Relaxed crystal structures

Co4H (I4/mmm), relaxed in r2SCAN:
{"group": "I4/mmm", "cell": {"a": 3.559, "c": 7.141}, "sites": [["Co", "4c", 0, 0.5, 0], ["Co", "4e", 0, 0, 0.2565], ["H", "2a", 0, 0, 0]]}

Co6H (C2/m), relaxed in r2SCAN:
{"group": "C2/m", "cell": {"a": 4.361, "b": 7.541, "c": 4.361, "beta": 109.61}, "sites": [["Co", "4i", 0.2447, 0, 0.2549], ["Co", "8j", 0.2548, 0.3302, 0.2544], ["H", "2b", 0, 0.5, 0]]}

Co7H (R-3), relaxed in r2SCAN:
{"group": "R-3", "cell": {"a": 6.645, "c": 6.152}, "sites": [["Co", "3a", 0, 0, 0], ["Co", "18f", 0.2428, 0.1942, 0.3298], ["H", "3b", 0, 0, 0.5]]}

Co6H (C2/m), relaxed in r2SCAN:
{"group": "C2/m", "cell": {"a": 10.97, "b": 2.511, "c": 5.039, "beta": 103.36}, "sites": [["Co", "4i", 0.4997, 0, 0.2602], ["Co", "4i", 0.1705, 0, 0.0859], ["Co", "4i", 0.1676, 0, 0.5832], ["H", "2a", 0, 0, 0]]}

Co6H (C2/m), relaxed in r2SCAN:
{"group": "C2/m", "cell": {"a": 8.35, "b": 2.511, "c": 7.115, "beta": 115.16}, "sites": [["Co", "4i", 0.6735, 0, 0.0888], ["Co", "4i", 0.0006, 0, 0.2574], ["Co", "4i", 0.3334, 0, 0.4181], ["H", "2a", 0, 0, 0]]}

Co6H (C2/m), relaxed in r2SCAN:
{"group": "C2/m", "cell": {"a": 13.085, "b": 2.507, "c": 4.357, "beta": 109.52}, "sites": [["Co", "4i", 0.5871, 0, 0.914], ["Co", "4i", 0.0857, 0, 0.4249], ["Co", "4i", 0.2497, 0, 0.2498], ["H", "2a", 0, 0, 0]]}
